Relaxed point defects in HfTiO4 (P-1)

Each is one defect in a periodic cell, named by the atoms that it adds and removes. Nearby atoms may have rearranged, and its site needn't be the most stable one. Unless it was free, the lattice is the bulk crystal's, which may come from another functional.

One interstitial Si atom (Hf16O64SiTi16, charge +2, atomic moments summing to 1.8 μB), loosely relaxed in r2SCAN:
97
Lattice="-0.5554 -1.0788 10.6382 9.4808 -0.6269 5.44 -0.9285 9.4803 5.4822" pbc="T T T"
Hf -0.007 1.298 1.102
O 1.357 0.103 2.02
O 0.901 2.334 3.078
Ti 2.111 0.746 3.784
O 0.77 -0.075 4.712
O 0.424 4.953 4.677
O 5.658 -0.133 4.796
O 3.289 1.483 5.087
O 0.701 2.38 5.789
O 0.38 7.411 5.789
O 5.629 2.265 5.911
O 3.237 3.927 6.261
Hf -0.316 0.731 6.49
Hf -0.675 5.792 6.495
Hf 4.561 0.661 6.622
Hf 4.272 5.714 6.613
Ti 1.863 3.045 7.138
Ti 6.892 3.016 7.139
Ti 1.58 8.111 7.086
O 1.028 -0.546 7.368
O 0.632 4.509 7.412
O 5.907 -0.617 7.453
O 5.583 4.422 7.535
O 8.009 1.528 7.774
O 3.09 1.57 7.807
O 2.758 6.594 7.765
O 0.566 1.742 8.303
O 0.273 6.922 8.327
O 5.55 1.694 8.446
O 5.163 6.732 8.498
O 7.574 3.849 8.777
Ti 1.521 5.502 8.844
O 2.338 8.817 8.84
Ti 1.791 0.293 9.013
Ti 6.657 0.196 9.109
O 2.274 3.545 9.2
Ti 6.263 5.255 9.178
Hf 4.098 2.506 9.614
Hf 8.851 2.561 9.71
Hf 3.718 7.601 9.722
O 0.494 -0.556 10.017
O 0.16 4.402 10.045
O 5.397 -0.669 10.109
O 4.988 4.323 10.154
O 3.032 0.928 10.334
O 7.865 0.922 10.386
O 2.684 5.934 10.373
O 7.536 5.994 10.419
Si 1.392 3.547 10.745
O 0.613 2.031 10.987
O 5.281 1.776 11.185
O 0.1 6.841 11.15
O 5.013 6.782 11.235
O 7.775 3.398 11.417
O 2.863 3.38 11.506
O 2.628 8.393 11.487
O 7.527 8.437 11.546
Hf 4.285 0.129 11.882
Hf -0.981 5.28 11.883
Hf 3.995 5.21 11.977
Ti 6.525 2.494 12.427
O 0.706 4.101 12.407
Ti 1.335 7.511 12.449
Ti 6.266 7.491 12.51
O 5.594 -1.131 12.788
O 5.26 3.894 12.843
Ti 1.669 2.354 12.928
O 7.652 1.003 13.083
O 2.493 6.037 13.147
O 2.877 0.895 13.207
O 7.329 5.972 13.157
O 0.001 6.241 13.696
O 5.288 1.22 13.8
O 4.909 6.207 13.815
O 7.266 3.331 14.062
O 2.088 8.345 14.114
O 2.559 3.328 14.209
O 6.989 8.288 14.173
Ti 6.34 -0.328 14.423
Ti 1.203 4.779 14.374
Ti 6.005 4.741 14.497
Hf 8.491 1.991 14.844
Hf 8.31 7.027 15.048
Hf 3.42 7.071 15.003
Hf 3.86 1.994 15.062
O 4.829 3.791 15.545
O 7.637 0.403 15.676
O 2.408 5.445 15.71
O 7.293 5.4 15.754
O 4.734 6.259 16.538
O 7.581 2.831 16.755
O 7.205 7.841 16.841
O 2.347 7.884 16.785
Ti 5.944 6.959 17.824
O 7.039 5.467 18.497
O 6.697 7.786 19.489
Hf 8.038 6.51 20.335

One interstitial Si atom (Hf16O64SiTi16, charge +4), loosely relaxed in r2SCAN:
97
Lattice="-0.5554 -1.0788 10.6382 9.4808 -0.6269 5.44 -0.9285 9.4803 5.4822" pbc="T T T"
O 1.359 0.176 1.851
O 0.911 2.36 3.215
Ti 2.048 0.877 3.756
O 0.793 -0.058 4.678
O 5.693 -0.113 4.81
O 0.479 4.968 4.849
O 3.33 1.568 4.917
O 5.603 2.34 5.924
O 0.652 2.377 5.874
O 0.387 7.41 5.892
O 3.216 4.025 6.123
Hf -0.408 0.748 6.511
Hf 4.594 0.68 6.557
Hf -0.664 5.807 6.591
Hf 4.285 5.77 6.664
Hf 9.062 0.544 6.86
Ti 1.896 3.16 7.061
O 1.008 -0.616 7.243
Ti 6.804 3.129 7.2
Ti 1.629 7.904 7.232
O 5.944 -0.569 7.463
O 0.668 4.55 7.506
O 5.558 4.487 7.58
O 3.037 1.587 7.653
O 2.785 6.565 7.847
O 7.858 1.653 7.973
O 0.574 1.74 8.384
O 0.326 6.867 8.445
O 8.126 -0.92 8.489
O 5.423 1.706 8.483
O 5.221 6.791 8.513
Ti 1.867 0.309 8.586
O 2.612 3.858 8.787
O 7.565 3.929 8.834
O 2.319 8.864 8.778
Ti 6.617 0.311 9.127
Ti 1.382 5.272 9.216
Ti 6.293 5.308 9.262
Hf 3.964 2.614 9.659
Hf 8.886 2.612 9.748
Hf 3.707 7.644 9.684
O 0.849 -0.658 9.961
O 5.382 -0.65 10.137
O 2.875 0.902 10.242
O 0.189 4.27 10.174
O 5.009 4.339 10.19
O 2.649 6.031 10.436
O 7.832 0.967 10.452
O 7.592 5.997 10.462
O 0.123 6.774 11.122
O 5.273 1.817 11.192
O 5.005 6.767 11.228
Si 1.756 -0.006 11.282
O 0.563 1.387 11.298
O 2.89 3.379 11.431
O 7.467 8.359 11.416
O 2.629 8.452 11.391
O 7.79 3.433 11.488
Hf 4.473 0.14 11.924
Hf 3.973 5.127 11.936
Hf -0.94 5.219 11.912
Ti 1.456 7.405 12.332
Ti 6.544 2.523 12.459
Ti 1.6 2.589 12.491
Ti 6.213 7.469 12.488
O 2.607 0.765 12.67
O 5.631 -1.174 12.842
O 0.361 3.905 12.824
O 5.283 3.902 12.896
O 2.505 5.964 13.134
O 7.603 1.002 13.181
O 7.353 6.047 13.249
O 5.115 1.156 13.758
O 0.086 6.234 13.759
O 4.952 6.273 13.834
O 2.248 8.382 13.914
O 2.425 3.238 14.087
O 7.285 3.291 14.146
Ti 6.387 -0.306 14.446
Ti 1.168 4.772 14.494
Ti 6.078 4.759 14.518
Hf 3.464 7.094 14.947
Hf 8.575 1.977 15.004
Hf 3.863 2.157 15.085
Hf 8.286 7.092 15.068
O 4.817 3.905 15.574
O 2.382 5.552 15.748
O 7.605 0.365 15.802
O 7.281 5.428 15.801
O 4.677 6.347 16.586
O 7.162 7.875 16.745
O 7.547 2.817 16.799
O 2.067 8.149 16.781
Ti 5.997 6.936 17.842
O 7.114 5.505 18.537
O 6.83 7.876 19.428
Hf 8.093 6.526 20.357

One interstitial Si atom (Hf16O64SiTi16), loosely relaxed in r2SCAN:
97
Lattice="-0.5554 -1.0788 10.6382 9.4808 -0.6269 5.44 -0.9285 9.4803 5.4822" pbc="T T T"
Hf 0.004 1.308 1.123
O 1.312 0.05 2.052
O 0.898 2.312 3.044
Ti 2.074 0.781 3.777
O 0.748 -0.094 4.708
O 5.65 -0.139 4.793
O 0.397 4.97 4.753
O 3.3 1.485 5.074
O 0.728 2.341 5.736
O 5.634 2.271 5.877
O 0.369 7.422 5.856
O 3.23 3.917 5.97
Hf -0.311 0.728 6.469
Hf 4.587 0.653 6.588
Hf -0.603 5.754 6.551
Hf 4.203 5.648 6.671
Ti 2.01 3.01 7.001
Ti 6.868 3.003 7.152
Ti 1.591 8.065 7.163
O 1.01 -0.533 7.377
O 0.738 4.429 7.405
O 5.927 -0.601 7.451
O 5.588 4.409 7.552
O 3.084 1.51 7.755
O 7.999 1.518 7.77
O 2.763 6.583 7.851
O 0.642 1.814 8.328
O 5.537 1.701 8.444
O 0.297 6.798 8.39
O 2.962 3.934 8.49
O 5.166 6.72 8.562
O 7.586 3.845 8.792
O 2.309 8.821 8.877
Ti 1.786 0.301 9.014
Ti 1.566 5.266 8.978
Ti 6.639 0.186 9.127
Ti 6.283 5.254 9.211
Hf 4.078 2.581 9.56
Hf 8.891 2.579 9.705
Hf 3.689 7.58 9.726
O 0.482 -0.529 10.034
O -0.11 4.451 10.016
O 5.372 -0.695 10.107
O 5.052 4.328 10.217
O 3.025 0.973 10.293
O 7.866 0.935 10.373
O 2.708 5.99 10.463
O 7.552 5.982 10.463
Si 1.279 3.75 10.792
O 0.553 2.127 11.006
O 5.287 1.776 11.166
O 0.061 6.85 11.173
O 5.011 6.782 11.285
O 2.84 3.376 11.405
O 7.812 3.376 11.453
O 2.611 8.405 11.526
O 7.524 8.444 11.576
Hf 4.264 0.151 11.872
Hf 3.974 5.198 12.005
Ti 6.526 2.478 12.416
O 0.69 4.212 12.361
Ti 1.319 7.494 12.479
Ti 6.273 7.476 12.529
O 5.581 -1.122 12.785
O 5.273 3.884 12.833
Ti 1.638 2.428 12.897
O 7.687 0.979 13.085
O 2.859 0.899 13.194
O 2.476 6.044 13.186
O 7.35 5.968 13.175
O -0.032 6.241 13.722
O 5.304 1.203 13.757
O 4.887 6.192 13.856
O 2.717 3.41 14.042
O 7.231 3.287 14.075
O 2.044 8.312 14.16
O 6.965 8.264 14.21
Ti 1.199 4.688 14.34
Ti 6.342 -0.336 14.428
Ti 5.997 4.713 14.501
Hf 8.51 1.977 14.845
Hf 3.85 2.008 14.988
Hf 8.329 6.997 15.03
Hf 3.362 7.012 15.055
O 4.855 3.778 15.557
O 7.631 0.394 15.683
O 2.389 5.392 15.761
O 7.218 5.452 15.782
O 4.661 6.218 16.62
O 7.532 2.836 16.79
O 2.321 7.887 16.82
O 7.173 7.856 16.874
Hf 8.418 4.677 17.326
Ti 5.91 6.957 17.837
O 6.999 5.467 18.531
O 6.67 7.756 19.526
Hf 8.043 6.495 20.377

One interstitial Si atom (Hf16O64SiTi16, charge +1, atomic moments summing to 0.9 μB), loosely relaxed in r2SCAN:
97
Lattice="-0.5554 -1.0788 10.6382 9.4808 -0.6269 5.44 -0.9285 9.4803 5.4822" pbc="T T T"
Hf -0.005 1.306 1.122
O 1.32 0.068 2.05
O 0.912 2.34 3.044
Ti 2.067 0.765 3.791
O 0.751 -0.106 4.715
O 0.447 4.936 4.688
O 5.647 -0.129 4.794
O 3.292 1.496 5.056
O 0.716 2.334 5.742
O 5.624 2.28 5.875
O 0.384 7.403 5.851
O 3.23 3.927 5.992
Hf -0.316 0.725 6.484
Hf 4.587 0.655 6.587
Hf -0.61 5.757 6.558
Hf 4.215 5.651 6.683
Ti 1.996 3.016 7.008
Ti 6.859 3 7.155
Ti 1.59 8.073 7.163
O 5.928 -0.607 7.447
O 1.013 -0.54 7.382
O 0.73 4.439 7.403
O 5.587 4.408 7.555
O 3.082 1.515 7.745
O 8.002 1.513 7.792
O 2.76 6.587 7.839
O 0.636 1.81 8.334
O 5.539 1.694 8.435
O 0.294 6.808 8.399
O 2.928 3.921 8.518
O 5.17 6.713 8.549
O 7.589 3.846 8.791
O 2.303 8.824 8.878
Ti 1.79 0.305 9.016
Ti 1.559 5.281 8.987
Ti 6.651 0.184 9.111
Ti 6.291 5.255 9.215
Hf 4.082 2.581 9.553
Hf 8.865 2.548 9.703
Hf 3.701 7.589 9.713
O 0.489 -0.528 10.038
O -0.116 4.445 10.027
O 5.383 -0.69 10.107
O 5.058 4.33 10.215
O 3.031 0.976 10.292
O 7.859 0.917 10.384
O 2.721 6.005 10.457
O 7.566 5.976 10.467
Si 1.267 3.776 10.815
O 0.566 2.129 11.003
O 5.293 1.781 11.161
O 0.064 6.829 11.194
O 5.028 6.79 11.267
O 2.844 3.386 11.4
O 7.816 3.379 11.445
O 2.609 8.414 11.515
O 7.533 8.437 11.576
Hf 4.293 0.139 11.855
Hf 3.988 5.212 11.982
Ti 6.521 2.485 12.416
O 0.671 4.177 12.407
Ti 1.328 7.509 12.47
Ti 6.278 7.47 12.529
O 5.586 -1.13 12.788
Ti 1.697 2.343 12.807
O 5.247 3.877 12.843
O 7.678 0.985 13.09
O 2.867 0.879 13.167
O 2.485 6.043 13.18
O 7.35 5.954 13.181
O -0.011 6.247 13.749
O 5.29 1.205 13.755
O 4.899 6.202 13.842
O 7.223 3.291 14.075
O 2.585 3.364 14.064
O 2.06 8.321 14.151
O 6.973 8.26 14.207
Ti 6.339 -0.328 14.428
Ti 1.204 4.778 14.379
Ti 5.993 4.715 14.499
Hf 8.505 1.979 14.845
Hf 3.846 2.02 14.999
Hf 3.393 7.043 15.04
Hf 8.322 6.984 15.047
O 4.819 3.793 15.546
O 7.629 0.396 15.691
O 2.376 5.418 15.737
O 7.211 5.436 15.794
O 4.658 6.222 16.613
O 7.523 2.826 16.79
O 2.322 7.882 16.816
O 7.179 7.846 16.875
Hf 8.41 4.656 17.341
Ti 5.915 6.953 17.838
O 7.015 5.474 18.548
O 6.672 7.765 19.525
Hf 8.035 6.51 20.388

One interstitial Si atom (Hf16O64SiTi16, charge +3, atomic moments summing to 0.9 μB), loosely relaxed in r2SCAN:
97
Lattice="-0.5554 -1.0788 10.6382 9.4808 -0.6269 5.44 -0.9285 9.4803 5.4822" pbc="T T T"
Hf -0.015 1.288 1.101
O 1.353 0.089 2.021
O 0.907 2.327 3.067
Ti 2.103 0.734 3.786
O 0.767 -0.079 4.72
O 0.438 4.949 4.661
O 5.658 -0.126 4.8
O 3.287 1.489 5.076
O 0.708 2.374 5.789
O 0.384 7.394 5.811
O 5.623 2.273 5.9
O 3.22 3.936 6.288
Hf -0.326 0.724 6.498
Hf -0.682 5.782 6.496
Hf 4.559 0.665 6.62
Hf 4.288 5.707 6.609
Ti 1.859 3.015 7.111
Ti 6.891 3.014 7.133
Ti 1.589 8.125 7.083
O 1.024 -0.547 7.374
O 0.714 4.545 7.406
O 5.902 -0.619 7.455
O 5.589 4.423 7.53
O 8.008 1.528 7.778
O 3.082 1.581 7.799
O 2.738 6.537 7.775
O 0.565 1.753 8.302
O 5.545 1.697 8.432
O 0.27 6.903 8.377
O 5.156 6.732 8.488
O 7.576 3.849 8.773
O 2.332 8.793 8.839
Ti 1.494 5.561 8.87
Ti 1.791 0.294 9.017
Ti 6.658 0.209 9.103
O 2.287 3.591 9.19
Ti 6.269 5.256 9.177
Hf 4.098 2.521 9.601
Hf 8.852 2.557 9.691
Hf 3.736 7.615 9.73
O 0.497 -0.557 10.023
O 0.169 4.415 10.044
O 5.4 -0.666 10.109
O 4.99 4.335 10.155
O 3.04 0.939 10.324
O 7.871 0.923 10.385
O 2.656 5.942 10.368
O 7.54 5.986 10.428
Si 1.4 3.556 10.742
O 0.626 2.039 10.979
O 5.293 1.787 11.171
O 0.094 6.832 11.162
O 5.009 6.783 11.233
O 7.801 3.389 11.418
O 2.87 3.385 11.503
O 2.625 8.396 11.483
O 7.526 8.43 11.543
Hf 4.307 0.131 11.859
Hf -0.982 5.268 11.901
Hf 4.002 5.207 11.979
Ti 6.53 2.494 12.422
O 0.7 4.087 12.422
Ti 1.336 7.518 12.45
Ti 6.262 7.49 12.514
O 5.591 -1.137 12.793
O 5.26 3.889 12.846
Ti 1.688 2.312 12.893
O 7.646 1.003 13.089
O 2.495 6.034 13.147
O 2.878 0.877 13.173
O 7.341 5.976 13.17
O 0.007 6.238 13.715
O 5.281 1.22 13.787
O 4.917 6.205 13.81
O 7.279 3.338 14.056
O 2.092 8.352 14.113
O 2.482 3.288 14.22
O 6.985 8.296 14.171
Ti 6.34 -0.323 14.42
Ti 1.198 4.81 14.396
Ti 6.009 4.738 14.498
Hf 8.491 1.989 14.851
Hf 3.433 7.081 14.991
Hf 3.861 1.991 15.051
Hf 8.275 7.036 15.082
O 4.805 3.792 15.533
O 7.636 0.4 15.68
O 2.406 5.448 15.701
O 7.281 5.391 15.77
O 4.731 6.262 16.534
O 7.582 2.826 16.749
O 7.198 7.84 16.842
O 2.349 7.88 16.781
Ti 5.938 6.953 17.832
O 7.043 5.473 18.513
O 6.698 7.791 19.488
Hf 8.032 6.513 20.347
